Relaxed structures from a DFT study of an ordered monolayer of the silanetriol C12H28O3Si (O-H* + R-Si(OH)3 → O-Si(OH)2R* + H2O, R = dodecyl) on α-cristobalite SiO2(101) with 4.9 single silanols per nm²

They can include metastable forms, forms that only their symmetry keeps from distorting, and reference structures, such as a clean host or a free molecule. Many lattices were held, and may come from another functional. Learned potentials proposed many of the starting structures, and made any amorphous part.

A slab (24 C, 56 H, 20 O and 10 Si atoms), relaxed in rev-vdW-DF2 with the first 10 atoms held:
110
Lattice="3.7273 -3.173 0 5.4021 6.3459 0 0 0 48" pbc="T T F"
H 7.08 2.814 1
H 1.73 0.184 1.474
O 5.86 1.102 2.332
Si 6.589 2.542 2.355
Si 2.254 0.294 2.843
O 5.539 3.691 2.774
O 3.727 -0.357 2.898
Si 5.232 0.017 3.345
O 2.383 1.84 3.29
O 7.806 2.577 3.414
O 1.289 -0.493 3.894
Si 5.381 4.893 3.86
O 5.236 0.595 4.867
O 5.206 4.308 5.363
Si 4.812 0.559 6.435
O 3.799 1.799 6.711
O 4.085 -0.83 6.841
O 7.42 3.874 6.8
Si 5.948 4.555 6.791
O 0.723 -0.218 7.173
O 6.132 0.749 7.372
Si 3.45 -2.149 7.517
Si 3.636 2.965 7.841
O 5.008 3.855 7.923
O 3.274 -1.989 9.139
O 3.434 2.303 9.292
H 5.528 4.629 9.605
O 7.13 2.34 9.879
H 6.246 1.968 10.084
O 6.251 4.882 10.225
Si 7.566 3.875 10.3
H 4.253 -0.032 10.37
H 1.549 0.214 10.517
O 5.152 0.205 10.672
Si 2.656 2.281 10.752
O 2.227 0.724 11.019
H 4.198 3.819 11.795
C 2.857 -2.355 12.023
H 3.676 -3.089 12.115
C 3.774 2.848 12.114
H 3.291 -1.358 12.214
H 4.62 2.143 12.175
H 6.604 2.771 12.734
C 7.159 3.674 13.051
H 6.414 4.492 13.064
H 5.892 0.389 13.403
C 3.109 2.991 13.496
H 2.138 1.044 13.593
C 2.82 1.664 14.203
H 3.765 3.594 14.151
H 3.763 1.087 14.287
H 8.392 2.587 14.453
C 7.662 3.421 14.474
H 2.808 -2.041 14.852
H 5.864 2.314 14.909
C 6.504 3.066 15.41
H 4.988 -0.761 15.499
C 2.227 1.877 15.596
H 5.864 3.959 15.552
H 1.357 -0.096 15.807
H 2.89 2.548 16.177
C 2.009 0.587 16.385
H 2.978 0.062 16.502
H 7.573 1.637 16.631
C 6.908 2.512 16.775
H 5.092 1.368 17.022
H 7.502 3.263 17.331
H 4.148 -1.834 17.642
C 5.695 2.091 17.607
C 1.398 0.83 17.765
H 5.041 2.971 17.77
H 5.984 5.187 18.008
H 2.039 1.534 18.331
C 1.202 -0.445 18.583
H 2.183 -0.939 18.73
H 6.7 0.588 18.794
C 6.049 1.471 18.957
H 4.225 0.324 19.177
H 6.648 2.189 19.549
C 4.821 1.048 19.766
H 8.705 3.472 19.797
C 0.556 -0.197 19.945
H 4.166 1.928 19.922
H 5.141 4.16 20.19
H 1.176 0.518 20.521
C 5.759 4.876 20.767
H 6.739 4.381 20.918
H 5.825 -0.445 20.965
C 5.172 0.436 21.122
H 3.374 -0.74 21.381
H 5.774 1.162 21.703
C 3.952 0.018 21.943
H 7.86 2.459 21.974
H 3.277 0.889 22.067
C 5.108 5.129 22.126
H 4.254 3.16 22.379
H 5.731 5.839 22.702
C 4.896 3.858 22.949
H 5.867 3.345 23.079
H 5.012 -1.388 23.194
C 4.313 -0.538 23.321
H 2.53 -1.768 23.585
H 4.871 0.231 23.888
C 3.096 -0.992 24.127
H 7.024 1.456 24.218
H 2.408 -0.149 24.316
C 4.276 4.131 24.319
H 4.119 3.2 24.888
H 4.923 4.791 24.921
H 3.387 -1.411 25.103

A slab (24 C, 56 H, 20 O and 10 Si atoms), relaxed in rev-vdW-DF2 with the first 10 atoms held:
110
Lattice="3.7273 -3.173 0 5.4021 6.3459 0 0 0 48" pbc="T T F"
H 7.08 2.814 1
H 1.73 0.184 1.474
O 5.86 1.102 2.332
Si 6.589 2.542 2.355
Si 2.254 0.294 2.843
O 5.539 3.691 2.774
O 3.727 -0.357 2.898
Si 5.232 0.017 3.345
O 2.383 1.84 3.29
O 7.806 2.577 3.414
O 1.287 -0.493 3.896
Si 5.381 4.89 3.858
O 5.235 0.621 4.871
O 5.198 4.238 5.327
O 4.173 -1.224 6.441
Si 4.804 0.27 6.406
O 7.427 3.632 6.732
Si 5.939 4.287 6.774
O 3.672 1.304 6.96
O 0.697 -0.522 7.292
Si 3.485 -2.362 7.371
O 6.094 0.376 7.402
O 5.028 3.416 7.775
Si 3.618 2.636 7.906
O 3.364 -1.896 8.942
O 3.378 2.305 9.49
H 2.157 -0.457 9.629
O 4.683 5.195 9.984
H 5.532 -0.079 10.131
H 7.422 2.107 10.108
Si 3.771 -2.872 10.266
O 1.656 0.049 10.304
H 5.592 3.651 10.252
O 5.81 2.709 10.492
O 4.779 0.261 10.668
Si 4.405 1.847 10.747
H 2.343 -1.588 11.795
C 3.232 -2.226 11.918
H 2.825 2.99 12.246
H 4.021 -1.569 12.321
C 3.667 2.292 12.405
H 7.579 2.289 12.423
H 2.411 0.573 12.85
H 4.454 2.884 12.915
C 8.318 2.965 12.885
H 5.495 5.523 13.062
C 3.217 1.151 13.333
H 4.051 0.44 13.481
H 6.924 4.145 14.03
C 7.753 3.436 14.222
H 6.455 1.735 14.505
H 5.635 -0.802 14.558
C 2.742 1.655 14.701
H 3.115 -2.338 14.782
H 1.499 -0.06 15.134
C 7.232 2.283 15.075
H 3.555 2.234 15.182
H 4.32 4.725 15.248
C 2.291 0.53 15.633
H 3.133 -0.172 15.789
H 5.858 3.477 16.238
C 6.656 2.73 16.415
H 5.298 1.066 16.676
H 4.683 -1.438 16.84
C 1.777 1.008 16.992
H 7.438 3.258 16.995
C 6.095 1.581 17.248
H 5.891 5.653 17.345
H 6.888 0.824 17.407
H 2.578 1.565 17.517
C 1.28 -0.133 17.881
H 2.102 -0.858 18.039
H 4.745 2.78 18.436
C 5.547 2.033 18.598
H 4.21 0.359 18.907
H 3.655 -2.114 19.081
C 0.743 0.325 19.237
H 6.342 2.567 19.155
C 5.01 0.891 19.456
H 5.814 0.145 19.614
H 4.831 4.981 19.567
H 1.537 0.871 19.782
C 5.629 5.525 20.109
H 6.442 4.789 20.263
H 3.672 2.099 20.648
C 4.481 1.36 20.809
H 3.157 -0.318 21.168
H 5.282 1.906 21.345
H 8.011 3.546 21.313
C 5.101 5.986 21.467
C 3.964 0.229 21.694
H 3.782 4.304 21.83
H 4.774 -0.511 21.852
H 0.497 0.191 22.002
C 4.594 4.847 22.352
H 5.406 4.106 22.495
H 2.63 1.44 22.883
C 3.451 0.716 23.049
H 2.156 -0.989 23.474
H 4.252 1.283 23.557
H 7.001 2.873 23.573
C 7.822 2.146 23.719
C 2.965 -0.413 23.955
H 6.525 0.44 24.138
H 3.782 -1.121 24.178
H 8.632 2.702 24.228
C 3.615 4.178 24.616
H 4.431 3.465 24.822
H 2.581 -0.03 24.914
H 6.972 1.379 25.583

A slab (24 C, 56 H, 20 O and 10 Si atoms), relaxed in rev-vdW-DF2 with the first 10 atoms held:
110
Lattice="3.7273 -3.173 0 5.4021 6.3459 0 0 0 48" pbc="T T F"
H 7.08 2.814 1
H 1.73 0.184 1.474
O 5.86 1.102 2.332
Si 6.589 2.542 2.355
Si 2.254 0.294 2.843
O 5.539 3.691 2.774
O 3.727 -0.357 2.898
Si 5.232 0.017 3.345
O 2.383 1.84 3.29
O 7.806 2.577 3.414
O 1.288 -0.494 3.894
Si 5.38 4.889 3.866
O 5.236 0.633 4.854
O 5.198 4.287 5.362
Si 4.716 0.521 6.387
O 3.95 -0.888 6.624
O 3.694 1.744 6.704
Si 5.856 4.524 6.838
O 7.313 3.813 6.927
O 0.651 -0.241 7.171
O 5.966 0.637 7.418
Si 3.4 -2.149 7.468
Si 3.522 2.903 7.838
O 4.839 3.854 7.912
O 3.386 -1.835 9.09
O 3.321 2.248 9.3
H 7.959 1.864 9.606
O 7.197 2.45 9.817
H 4.387 -0.493 9.909
O 6.373 4.948 10.173
Si 7.686 3.953 10.255
H 1.266 -0.497 10.477
O 4.902 -0.133 10.675
Si 2.649 2.305 10.795
O 2.367 0.721 11.234
H 3.238 0.27 11.364
H 4.033 4.101 11.687
C 2.979 -2.396 12
H 4.635 2.506 12.137
C 3.715 3.118 12.071
H 9.026 3.06 12.101
H 3.63 -1.537 12.222
H 6.558 3.039 12.753
C 7.243 3.86 13.032
H 6.633 4.782 13.004
H 5.846 0.649 13.377
C 3.078 3.274 13.466
H 2.144 1.314 13.661
H 3.733 3.914 14.085
C 2.835 1.967 14.226
H 3.79 1.407 14.3
H 8.402 2.74 14.47
C 7.721 3.613 14.465
H 2.919 -1.872 14.82
H 5.877 2.606 14.946
C 6.552 3.347 15.417
H 5.039 -0.429 15.546
H 5.951 4.27 15.534
C 2.277 2.205 15.628
H 1.412 0.234 15.86
H 2.956 2.878 16.189
C 2.067 0.921 16.43
H 3.036 0.396 16.544
H 7.607 1.936 16.667
C 6.952 2.821 16.795
H 5.122 1.709 17.073
H 7.558 3.578 17.331
C 5.742 2.428 17.644
H 4.213 -1.491 17.692
C 1.462 1.17 17.812
H 5.102 3.319 17.807
H 6.043 5.529 18.056
H 2.107 1.872 18.375
C 1.264 -0.104 18.631
H 2.243 -0.603 18.775
H 6.746 0.925 18.828
C 6.103 1.813 18.995
H 4.27 0.686 19.23
H 6.713 2.529 19.578
H 3.369 -2.53 19.849
C 4.881 1.4 19.816
C 0.621 0.145 19.994
H 4.237 2.287 19.984
H 5.201 4.504 20.238
H 1.244 0.857 20.57
C 5.823 5.216 20.814
H 5.88 -0.111 20.993
H 6.802 4.719 20.96
C 5.24 0.776 21.164
H 3.428 -0.377 21.43
H 5.856 1.49 21.743
C 4.024 0.366 21.995
H 7.93 2.799 22.029
H 3.363 1.244 22.137
C 5.178 5.467 22.176
H 4.324 3.498 22.427
H 0.402 -0.17 22.752
C 4.967 4.195 22.997
H 5.938 3.681 23.123
H 5.075 -1.072 23.216
C 4.392 -0.213 23.361
H 2.592 -1.416 23.628
H 4.968 0.54 23.932
C 3.176 -0.657 24.175
H 7.1 1.792 24.272
H 2.505 0.193 24.383
C 4.351 4.464 24.369
H 4.193 3.531 24.934
H 5 5.12 24.972
H 3.471 -1.095 25.141

A slab (12 C, 30 H, 18 O and 9 Si atoms), relaxed in rev-vdW-DF2 with the first 10 atoms held:
69
Lattice="3.7273 -3.173 0 5.4021 6.3459 0 0 0 48" pbc="T T F"
H 7.08 2.814 1
H 1.73 0.184 1.474
O 5.86 1.102 2.332
Si 6.589 2.542 2.355
Si 2.254 0.294 2.843
O 5.539 3.691 2.774
O 3.727 -0.357 2.898
Si 5.232 0.017 3.345
O 2.383 1.84 3.29
O 7.806 2.577 3.414
O 1.287 -0.498 3.896
Si 5.376 4.888 3.861
O 5.269 0.642 4.851
O 5.174 4.275 5.354
Si 4.79 0.496 6.399
O 4.003 -0.917 6.564
O 3.775 1.71 6.761
O 7.35 3.789 6.82
Si 5.884 4.492 6.801
O 0.689 -0.275 7.148
Si 3.427 -2.175 7.389
O 6.049 0.587 7.422
Si 3.603 2.867 7.908
O 4.922 3.849 7.945
O 3.33 -1.87 9.001
O 3.498 2.332 9.421
H 2.274 -0.515 9.595
H 2.875 1.589 9.664
H 4.889 4.709 9.84
O 1.887 0.315 9.964
Si 4.001 -2.692 10.323
O 4.948 5.383 10.547
H 4.602 0.178 10.759
H 5.8 -0.658 11.742
C 4.739 -0.348 11.722
C 3.833 -1.593 11.796
H 2.775 -1.293 11.899
H 5.199 2.423 11.859
H 4.066 -2.183 12.701
H 6.455 1.542 12.738
H 3.43 0.956 12.848
C 5.397 1.868 12.796
C 4.491 0.639 12.861
H 6.002 4.589 13.084
H 4.639 0.12 13.829
H 7.213 3.618 13.938
C 5.217 2.796 13.996
H 4.171 3.162 14.028
C 6.171 3.989 13.999
H 1.496 0.3 14.347
H 5.361 2.215 14.929
C 6.019 4.877 15.233
H 2.634 -0.682 15.269
C 1.596 -0.297 15.275
H 4.982 5.266 15.279
H 2.19 2.398 15.538
H 6.151 4.261 16.145
H 4.071 -2.205 16.503
C 1.396 0.621 16.48
H 3.379 1.492 16.476
C 2.326 1.834 16.481
H 6.647 1.39 16.718
H 1.545 0.041 17.412
C 6.768 0.809 17.647
C 5.831 -0.397 17.665
H 4.779 -0.054 17.661
H 4.096 3.665 17.699
H 6.579 1.487 18.494
H 2.237 2.213 18.607

A slab (12 C, 30 H, 18 O and 9 Si atoms), relaxed in rev-vdW-DF2 with the first 10 atoms held:
69
Lattice="3.7273 -3.173 0 5.4021 6.3459 0 0 0 48" pbc="T T F"
H 7.08 2.814 1
H 1.73 0.184 1.474
O 5.86 1.102 2.332
Si 6.589 2.542 2.355
Si 2.254 0.294 2.843
O 5.539 3.691 2.774
O 3.727 -0.357 2.898
Si 5.232 0.017 3.345
O 2.383 1.84 3.29
O 7.806 2.577 3.414
O 1.286 -0.492 3.895
Si 5.381 4.887 3.871
O 5.217 0.672 4.833
O 5.223 4.281 5.373
Si 4.724 0.544 6.373
O 4.01 -0.902 6.584
O 3.674 1.73 6.736
O 7.364 3.808 6.94
Si 5.889 4.487 6.852
O 0.697 -0.277 7.192
O 6.021 0.724 7.337
Si 3.464 -2.162 7.444
Si 3.508 2.933 7.836
O 4.887 3.803 7.937
O 3.449 -1.823 9.056
O 3.102 2.352 9.275
H 4.13 -2.224 9.648
H 3.585 -0.355 9.948
O 3.92 0.25 10.662
Si 3.182 1.712 10.789
H 6.997 1.51 11.183
H 4.795 -0.982 11.336
O 1.64 1.376 11.267
H 5.155 2.949 11.385
C 4.174 2.828 11.882
C 7.291 1.041 12.142
H 7.388 3.854 12.262
H 5.445 5.271 12.277
H 6.359 0.932 12.729
H 4.38 2.319 12.841
C 4.528 5.144 12.883
C 7.675 3.346 13.204
H 4.175 -2.004 13.401
H 2.346 -0.239 13.361
H 6.738 3.225 13.783
H 4.849 4.654 13.821
C 3.242 -2.109 13.981
C 2.68 -0.725 14.297
H 4.573 0.314 14.362
H 2.712 2.044 14.493
H 3.527 -2.613 14.923
H 1.773 -0.828 14.924
C 3.684 0.18 15.01
H 5.02 2.593 15.346
C 3.127 1.549 15.392
H 6.932 1.166 15.571
H 4.055 -0.327 15.922
C 4.168 2.459 16.043
H 2.271 1.415 16.081
H 5.53 4.863 16.349
C 3.638 3.83 16.453
H 7.453 3.457 16.677
H 4.59 1.952 16.931
C 4.709 4.725 17.078
H 6.529 0.529 17.168
C 7.912 2.915 17.52
H 3.314 -2.798 17.926
H 5.159 4.203 17.942
H 7.141 2.809 18.301

A slab (12 C, 30 H, 18 O and 9 Si atoms), relaxed in rev-vdW-DF2 with the first 10 atoms held:
69
Lattice="3.7273 -3.173 0 5.4021 6.3459 0 0 0 48" pbc="T T F"
H 7.08 2.814 1
H 1.73 0.184 1.474
O 5.86 1.102 2.332
Si 6.589 2.542 2.355
Si 2.254 0.294 2.843
O 5.539 3.691 2.774
O 3.727 -0.357 2.898
Si 5.232 0.017 3.345
O 2.383 1.84 3.29
O 7.806 2.577 3.414
O 1.289 -0.501 3.895
Si 5.375 4.89 3.868
O 5.29 0.613 4.864
O 5.132 4.315 5.366
Si 4.672 0.388 6.349
O 3.848 -1.01 6.387
O 3.679 1.634 6.671
O 7.198 3.775 6.927
Si 5.746 4.496 6.865
O 0.525 -0.286 7.292
Si 3.289 -2.145 7.419
O 5.834 0.388 7.504
Si 3.481 2.744 7.844
O 4.731 3.778 7.91
O 3.238 -1.593 8.958
O 3.393 2 9.285
H 3.873 -2.025 9.598
H 4.765 0.455 9.797
H 1.95 -0.169 10.132
O 1.51 0.62 10.521
O 5.16 0.118 10.626
Si 2.443 2.004 10.649
H 5.157 3.033 11.14
H 4.118 4.206 11.964
C 4.573 3.201 12.063
C 3.467 2.134 12.18
H 7.207 4.115 12.254
H 3.916 1.153 12.393
H 2.793 2.369 13.025
H 6.158 5.251 13.113
C 6.622 4.247 13.186
H 5.989 2.18 13.329
C 5.527 3.184 13.257
H 3.814 -1.075 13.484
H 4.947 3.317 14.192
C 3.195 -1.014 14.402
H 2.671 -0.039 14.351
H 8.082 3.227 14.418
C 7.564 4.206 14.39
H 5.718 0.103 14.763
H 6.964 4.256 15.32
C 4.1 -1.041 15.634
H 4.643 -2.006 15.667
C 5.107 0.107 15.687
H 4.568 1.075 15.683
H 3.943 4.299 15.981
H 3.472 -1.016 16.546
C 6.038 0.043 16.898
C 7.084 1.156 16.921
H 6.578 2.141 16.926
H 2.824 2.234 16.907
H 5.964 5.336 17.186
H 5.437 0.079 17.828
H 4.82 3.262 18.097
C 4.315 4.246 18.109
C 5.36 5.362 18.108
H 8.608 3.18 18.157
H 3.735 4.278 19.049
H 6.049 5.279 18.963
